Relaxed structures from a DFT study of NH2NH adsorbed on Ru(0001) precovered with 1.3 dmbd per nm²

They can include metastable forms and reference structures, such as a clean host or a free molecule. Learned potentials proposed many of the starting structures, and made any amorphous part.

A slab (C12H23N2Ru100), relaxed in rev-vdW-DF2 with the first 50 atoms held:
137
Lattice="13.5531 0 0 -6.7765 11.7373 0 0 0 25" pbc="T T F"
Ru 0 1.565 6
Ru 2.711 1.565 6
Ru 5.421 1.565 6
Ru 8.132 1.565 6
Ru 10.842 1.565 6
Ru -1.355 3.912 6
Ru 1.355 3.912 6
Ru 4.066 3.912 6
Ru 6.777 3.912 6
Ru 9.487 3.912 6
Ru -2.711 6.26 6
Ru 0 6.26 6
Ru 2.711 6.26 6
Ru 5.421 6.26 6
Ru 8.132 6.26 6
Ru -4.066 8.607 6
Ru -1.355 8.607 6
Ru 1.355 8.607 6
Ru 4.066 8.607 6
Ru 6.776 8.607 6
Ru -5.421 10.955 6
Ru -2.711 10.955 6
Ru 0 10.955 6
Ru 2.711 10.955 6
Ru 5.421 10.955 6
Ru 1.355 0.782 8.138
Ru 4.066 0.782 8.138
Ru 6.777 0.782 8.138
Ru 9.487 0.782 8.138
Ru 12.198 0.782 8.138
Ru 0 3.13 8.138
Ru 2.711 3.13 8.138
Ru 5.421 3.13 8.138
Ru 8.132 3.13 8.138
Ru 10.843 3.13 8.138
Ru -1.355 5.477 8.138
Ru 1.355 5.477 8.138
Ru 4.066 5.477 8.138
Ru 6.777 5.477 8.138
Ru 9.487 5.477 8.138
Ru -2.711 7.825 8.138
Ru 0 7.825 8.138
Ru 2.711 7.825 8.138
Ru 5.421 7.825 8.138
Ru 8.132 7.825 8.138
Ru -4.066 10.172 8.138
Ru -1.355 10.172 8.138
Ru 1.355 10.172 8.138
Ru 4.066 10.172 8.138
Ru 6.777 10.172 8.138
Ru 6.776 3.917 10.231
Ru 0.004 1.574 10.27
Ru 2.715 1.557 10.278
Ru 5.425 1.566 10.271
Ru 8.135 1.571 10.283
Ru 10.838 1.57 10.27
Ru -1.356 3.915 10.268
Ru 1.358 3.913 10.251
Ru 4.073 3.911 10.281
Ru 9.487 3.91 10.273
Ru -2.719 6.261 10.279
Ru 0.004 6.264 10.275
Ru 2.702 6.263 10.266
Ru 5.415 6.271 10.277
Ru 8.139 6.253 10.283
Ru -4.071 8.611 10.261
Ru -1.355 8.608 10.279
Ru 1.359 8.613 10.261
Ru 4.068 8.612 10.268
Ru 6.78 8.614 10.273
Ru 2.721 10.948 10.288
Ru -5.421 10.956 10.271
Ru -2.707 10.957 10.278
Ru 0.004 10.952 10.279
Ru 5.418 10.952 10.271
Ru 4.087 0.767 12.336
Ru 6.781 0.751 12.332
Ru 9.471 0.78 12.324
Ru 12.219 0.841 12.339
Ru 10.868 3.107 12.324
Ru -1.367 5.518 12.307
Ru 4.061 5.507 12.313
Ru 6.747 5.494 12.334
Ru 0.006 7.838 12.34
Ru 2.682 7.798 12.326
Ru 5.417 7.796 12.322
Ru 8.143 7.829 12.322
Ru -2.691 7.854 12.332
Ru -4.021 10.161 12.333
Ru -1.357 10.172 12.343
Ru 1.339 10.177 12.336
Ru 1.381 0.764 12.35
Ru 2.754 3.109 12.352
Ru 5.43 3.108 12.354
Ru 8.155 3.131 12.425
Ru 0.019 3.189 12.376
Ru 1.346 5.477 12.393
Ru 4.043 10.176 12.44
Ru 6.782 10.183 12.412
Ru 9.528 5.511 12.481
N 0.886 4.198 14.022
C 6.992 4.02 14.101
C 6.657 11.668 14.108
H 12.567 0.643 14.31
H 6.762 5.134 14.263
N 2.11 3.511 14.399
H 0.803 0.406 14.519
H 6.144 3.449 14.539
C 8.32 3.589 14.543
C 6.461 10.283 14.55
C 9.413 4.591 14.604
C 9.192 6.007 14.597
C 5.096 9.746 14.637
C 3.918 10.554 14.605
H 11.104 3.18 14.746
H 5.599 7.599 14.708
H 0.371 4.527 14.848
H 8.192 6.406 14.796
H 3.992 11.626 14.81
H 2.748 4.142 14.904
H 1.916 2.669 14.957
H -3.559 6.628 15.005
H 3.011 10.098 15.011
H -2.058 4.889 15.092
H 3.913 8.002 15.136
C 10.72 4.116 15.205
C 4.951 8.353 15.206
H -5.032 10.095 15.173
H 7.557 1.707 15.28
H 7.602 8.59 15.327
H 9.321 1.833 15.369
C 7.534 9.682 15.432
C 8.386 2.401 15.48
H 10.586 3.911 16.285
H 5.249 8.359 16.272
H 8.317 2.737 16.534
H 7.33 9.907 16.497

A slab (C12H23N2Ru100), relaxed in rev-vdW-DF2 with the first 50 atoms held:
137
Lattice="13.5531 0 0 -6.7765 11.7373 0 0 0 25" pbc="T T F"
Ru 0 1.565 6
Ru 2.711 1.565 6
Ru 5.421 1.565 6
Ru 8.132 1.565 6
Ru 10.842 1.565 6
Ru -1.355 3.912 6
Ru 1.355 3.912 6
Ru 4.066 3.912 6
Ru 6.777 3.912 6
Ru 9.487 3.912 6
Ru -2.711 6.26 6
Ru 0 6.26 6
Ru 2.711 6.26 6
Ru 5.421 6.26 6
Ru 8.132 6.26 6
Ru -4.066 8.607 6
Ru -1.355 8.607 6
Ru 1.355 8.607 6
Ru 4.066 8.607 6
Ru 6.776 8.607 6
Ru -5.421 10.955 6
Ru -2.711 10.955 6
Ru 0 10.955 6
Ru 2.711 10.955 6
Ru 5.421 10.955 6
Ru 1.355 0.782 8.138
Ru 4.066 0.782 8.138
Ru 6.777 0.782 8.138
Ru 9.487 0.782 8.138
Ru 12.198 0.782 8.138
Ru 0 3.13 8.138
Ru 2.711 3.13 8.138
Ru 5.421 3.13 8.138
Ru 8.132 3.13 8.138
Ru 10.843 3.13 8.138
Ru -1.355 5.477 8.138
Ru 1.355 5.477 8.138
Ru 4.066 5.477 8.138
Ru 6.777 5.477 8.138
Ru 9.487 5.477 8.138
Ru -2.711 7.825 8.138
Ru 0 7.825 8.138
Ru 2.711 7.825 8.138
Ru 5.421 7.825 8.138
Ru 8.132 7.825 8.138
Ru -4.066 10.172 8.138
Ru -1.355 10.172 8.138
Ru 1.355 10.172 8.138
Ru 4.066 10.172 8.138
Ru 6.777 10.172 8.138
Ru 5.424 1.562 10.239
Ru 10.828 1.569 10.249
Ru 0.002 6.261 10.248
Ru -5.424 10.95 10.236
Ru 0.013 1.546 10.278
Ru 2.706 1.563 10.278
Ru 8.131 1.572 10.285
Ru -1.361 3.921 10.275
Ru 1.373 3.916 10.276
Ru 4.072 3.908 10.279
Ru 6.766 3.904 10.279
Ru 9.491 3.914 10.262
Ru -2.709 6.257 10.28
Ru 2.709 6.254 10.279
Ru 5.411 6.266 10.279
Ru 8.139 6.262 10.28
Ru -4.067 8.614 10.275
Ru -1.359 8.612 10.268
Ru 1.362 8.614 10.273
Ru 4.074 8.611 10.279
Ru 6.77 8.595 10.262
Ru 0.008 10.945 10.265
Ru -2.713 10.961 10.282
Ru 2.719 10.964 10.277
Ru 5.423 10.959 10.281
Ru 6.8 0.747 12.348
Ru 4.065 0.792 12.342
Ru 9.494 0.76 12.331
Ru -0.001 3.119 12.32
Ru 10.837 3.124 12.329
Ru 2.713 3.154 12.335
Ru 4.03 5.491 12.341
Ru 6.786 5.522 12.349
Ru 9.53 5.493 12.342
Ru -2.751 7.845 12.323
Ru 2.757 7.843 12.33
Ru 5.415 7.821 12.339
Ru 8.151 7.822 12.324
Ru -1.361 10.149 12.325
Ru 6.76 10.129 12.347
Ru -4.025 10.164 12.348
Ru 1.376 10.186 12.331
Ru 4.039 10.17 12.338
Ru 12.201 0.802 12.449
Ru 5.399 3.11 12.449
Ru 8.12 3.156 12.447
Ru -1.323 5.497 12.383
Ru 1.347 5.464 12.394
Ru 0.002 7.874 12.352
Ru 1.381 0.754 12.453
N 0.006 5.738 14.022
C 5.627 1.652 14.113
C -1.126 2.223 14.146
C 7.895 4.603 14.148
C -5.628 11.019 14.106
H 6.484 0.885 14.244
H -0.246 2.958 14.242
H 7.071 10.24 14.227
H 7.049 5.38 14.261
N 0.019 7.141 14.389
C 0.749 0.621 14.516
C 12.816 0.867 14.515
C 6.008 3.003 14.51
C 7.493 3.255 14.518
H 4.723 1.215 14.586
H 11.543 2.665 14.642
H 8.798 5.019 14.633
H -4.724 10.586 14.583
H 0.01 5.138 14.857
H -0.824 7.401 14.918
H 0.874 7.387 14.907
H 10.908 0.345 15.401
H 8.229 1.418 15.436
H 4.098 3.494 15.408
H 5.324 10.771 15.448
C 11.977 0.123 15.533
H 2.629 1.055 15.501
H 1.513 2.434 15.457
C 8.32 2.509 15.545
H 9.386 2.767 15.452
C 5.165 3.728 15.539
H 5.274 4.821 15.459
C 1.569 1.34 15.568
H 12.27 0.42 16.56
H 1.208 1.081 16.581
H 7.992 2.779 16.567
H 5.466 3.429 16.562

A slab (C12H23N2Ru100), relaxed in rev-vdW-DF2 with the first 50 atoms held:
137
Lattice="13.5531 0 0 -6.7765 11.7373 0 0 0 25" pbc="T T F"
Ru 0 1.565 6
Ru 2.711 1.565 6
Ru 5.421 1.565 6
Ru 8.132 1.565 6
Ru 10.842 1.565 6
Ru -1.355 3.912 6
Ru 1.355 3.912 6
Ru 4.066 3.912 6
Ru 6.777 3.912 6
Ru 9.487 3.912 6
Ru -2.711 6.26 6
Ru 0 6.26 6
Ru 2.711 6.26 6
Ru 5.421 6.26 6
Ru 8.132 6.26 6
Ru -4.066 8.607 6
Ru -1.355 8.607 6
Ru 1.355 8.607 6
Ru 4.066 8.607 6
Ru 6.776 8.607 6
Ru -5.421 10.955 6
Ru -2.711 10.955 6
Ru 0 10.955 6
Ru 2.711 10.955 6
Ru 5.421 10.955 6
Ru 1.355 0.782 8.138
Ru 4.066 0.782 8.138
Ru 6.777 0.782 8.138
Ru 9.487 0.782 8.138
Ru 12.198 0.782 8.138
Ru 0 3.13 8.138
Ru 2.711 3.13 8.138
Ru 5.421 3.13 8.138
Ru 8.132 3.13 8.138
Ru 10.843 3.13 8.138
Ru -1.355 5.477 8.138
Ru 1.355 5.477 8.138
Ru 4.066 5.477 8.138
Ru 6.777 5.477 8.138
Ru 9.487 5.477 8.138
Ru -2.711 7.825 8.138
Ru 0 7.825 8.138
Ru 2.711 7.825 8.138
Ru 5.421 7.825 8.138
Ru 8.132 7.825 8.138
Ru -4.066 10.172 8.138
Ru -1.355 10.172 8.138
Ru 1.355 10.172 8.138
Ru 4.066 10.172 8.138
Ru 6.777 10.172 8.138
Ru 0 10.957 10.23
Ru -0.003 1.561 10.269
Ru 2.705 1.564 10.253
Ru 5.432 1.556 10.28
Ru 8.128 1.565 10.272
Ru 10.848 1.562 10.28
Ru -1.358 3.916 10.274
Ru 1.356 3.917 10.287
Ru 4.063 3.918 10.27
Ru 6.788 3.911 10.283
Ru 9.488 3.912 10.281
Ru -2.716 6.262 10.266
Ru 0.005 6.252 10.254
Ru 2.714 6.257 10.262
Ru 5.427 6.26 10.264
Ru 8.128 6.263 10.278
Ru -4.069 8.607 10.272
Ru -1.363 8.597 10.273
Ru 1.361 8.611 10.283
Ru 4.079 8.598 10.276
Ru 6.77 8.603 10.267
Ru -5.412 10.968 10.27
Ru -2.711 10.961 10.291
Ru 2.709 10.954 10.284
Ru 5.415 10.958 10.268
Ru 1.343 0.811 12.333
Ru 9.525 0.798 12.336
Ru 12.198 0.782 12.34
Ru -0.005 3.07 12.32
Ru 2.7 3.142 12.338
Ru 8.167 3.139 12.335
Ru 10.831 3.125 12.341
Ru 5.408 3.165 12.345
Ru 6.785 5.444 12.336
Ru 4.014 5.492 12.319
Ru 9.522 5.454 12.332
Ru -2.707 7.824 12.319
Ru 0 7.819 12.349
Ru 2.723 7.845 12.32
Ru -1.376 10.141 12.344
Ru -4.064 10.181 12.348
Ru 4.036 10.186 12.326
Ru 6.798 10.224 12.336
Ru 6.806 0.768 12.435
Ru -1.342 5.461 12.393
Ru 1.35 5.458 12.401
Ru 5.396 7.82 12.439
Ru 8.133 7.842 12.408
Ru 1.394 10.173 12.351
Ru 4.077 0.804 12.457
N 0 5.686 14.012
C 7.98 9.319 14.128
C -0.168 11.034 14.086
C 4.325 2.236 14.152
H -1.03 10.267 14.223
H 5.178 3.008 14.252
H 7.097 10.015 14.318
N 0 7.085 14.405
C 6.223 0.644 14.5
C 4.736 0.89 14.522
C 7.797 7.926 14.544
H 3.429 2.652 14.649
H 6.965 5.218 14.598
C 6.44 7.37 14.61
C 5.255 8.168 14.605
H -4.673 9.81 14.553
H 0.745 10.601 14.553
H -0.009 5.062 14.828
H 5.313 9.236 14.833
H -0.849 7.317 14.94
H 0.85 7.319 14.937
H 4.353 7.69 14.999
H 5.274 5.602 15.067
C 6.312 5.955 15.127
H -3.704 7.766 15.175
H 8.973 6.23 15.268
H 8.136 1.125 15.401
C 8.873 7.316 15.416
H 2.85 0.365 15.456
C 7.07 1.362 15.531
H 6.965 2.455 15.452
H -2.706 10.806 15.515
C 3.925 0.159 15.573
H 6.636 5.913 16.185
H 8.656 7.503 16.487
H 4.231 0.485 16.586
H 6.766 1.065 16.554

A slab (C12H23N2Ru100), relaxed in rev-vdW-DF2 with the first 50 atoms held:
137
Lattice="13.5531 0 0 -6.7765 11.7373 0 0 0 25" pbc="T T F"
Ru 0 1.565 6
Ru 2.711 1.565 6
Ru 5.421 1.565 6
Ru 8.132 1.565 6
Ru 10.842 1.565 6
Ru -1.355 3.912 6
Ru 1.355 3.912 6
Ru 4.066 3.912 6
Ru 6.777 3.912 6
Ru 9.487 3.912 6
Ru -2.711 6.26 6
Ru 0 6.26 6
Ru 2.711 6.26 6
Ru 5.421 6.26 6
Ru 8.132 6.26 6
Ru -4.066 8.607 6
Ru -1.355 8.607 6
Ru 1.355 8.607 6
Ru 4.066 8.607 6
Ru 6.776 8.607 6
Ru -5.421 10.955 6
Ru -2.711 10.955 6
Ru 0 10.955 6
Ru 2.711 10.955 6
Ru 5.421 10.955 6
Ru 1.355 0.782 8.138
Ru 4.066 0.782 8.138
Ru 6.777 0.782 8.138
Ru 9.487 0.782 8.138
Ru 12.198 0.782 8.138
Ru 0 3.13 8.138
Ru 2.711 3.13 8.138
Ru 5.421 3.13 8.138
Ru 8.132 3.13 8.138
Ru 10.843 3.13 8.138
Ru -1.355 5.477 8.138
Ru 1.355 5.477 8.138
Ru 4.066 5.477 8.138
Ru 6.777 5.477 8.138
Ru 9.487 5.477 8.138
Ru -2.711 7.825 8.138
Ru 0 7.825 8.138
Ru 2.711 7.825 8.138
Ru 5.421 7.825 8.138
Ru 8.132 7.825 8.138
Ru -4.066 10.172 8.138
Ru -1.355 10.172 8.138
Ru 1.355 10.172 8.138
Ru 4.066 10.172 8.138
Ru 6.777 10.172 8.138
Ru -1.355 3.904 10.243
Ru -1.357 8.602 10.235
Ru 6.775 8.602 10.238
Ru 0.01 1.565 10.285
Ru 2.712 1.555 10.274
Ru 5.423 1.564 10.251
Ru 8.129 1.558 10.281
Ru 10.837 1.566 10.281
Ru 1.349 3.91 10.278
Ru 4.065 3.92 10.268
Ru 6.783 3.915 10.273
Ru 9.497 3.92 10.272
Ru 5.416 6.246 10.27
Ru -2.704 6.252 10.277
Ru 0 6.271 10.278
Ru 2.719 6.27 10.277
Ru 8.133 6.263 10.28
Ru -4.083 8.609 10.275
Ru 1.356 8.602 10.274
Ru 4.063 8.613 10.289
Ru 5.431 10.946 10.281
Ru -5.427 10.955 10.272
Ru -2.712 10.956 10.28
Ru 0.002 10.953 10.278
Ru 2.705 10.953 10.251
Ru 1.396 0.801 12.339
Ru 9.452 0.795 12.341
Ru 12.185 0.823 12.349
Ru 0.016 3.1 12.345
Ru 2.706 3.119 12.319
Ru 8.18 3.15 12.324
Ru 10.809 3.151 12.328
Ru 6.798 5.449 12.33
Ru 4.07 5.483 12.335
Ru 9.467 5.465 12.333
Ru -2.747 7.823 12.342
Ru 2.706 7.827 12.338
Ru 8.153 7.817 12.348
Ru -1.34 10.139 12.326
Ru -4.072 10.204 12.328
Ru 1.371 10.161 12.33
Ru 4.08 0.757 12.397
Ru 6.755 0.764 12.387
Ru 5.42 3.171 12.358
Ru -1.328 5.46 12.436
Ru 1.402 5.451 12.352
Ru 5.4 7.79 12.352
Ru 6.809 10.151 12.44
Ru -0.001 7.847 12.468
Ru 4.073 10.195 12.455
N 5.425 1.018 14.015
C 0.029 4.912 14.133
C -1.405 8.344 14.118
C 6.587 8.686 14.102
C 4.322 11.641 14.149
H 5.727 7.919 14.24
H -2.501 7.984 14.235
H 11.948 0.682 14.254
H 1.118 5.27 14.264
N 5.421 2.42 14.391
C -0.954 5.92 14.507
C -0.433 7.333 14.521
C 6.211 10.038 14.502
C 4.727 10.296 14.52
H 10.2 0.32 14.64
H -0.057 3.916 14.613
H 7.492 8.249 14.576
H -1.333 9.338 14.604
H 5.423 0.41 14.843
H 4.571 2.664 14.918
H 6.27 2.67 14.917
H 0.188 0.113 15.446
H -2.351 4.511 15.381
H -2.907 6.194 15.435
H 3.986 8.466 15.448
H -5.43 10.507 15.407
C -2.018 5.551 15.52
H 1.502 7.088 15.494
H 0.874 8.748 15.502
H 2.838 9.82 15.458
C 7.059 10.757 15.532
C 0.585 7.691 15.582
C 3.902 9.558 15.553
H -1.618 5.655 16.547
H 0.161 7.52 16.591
H 4.237 9.831 16.572
H 6.747 10.467 16.555
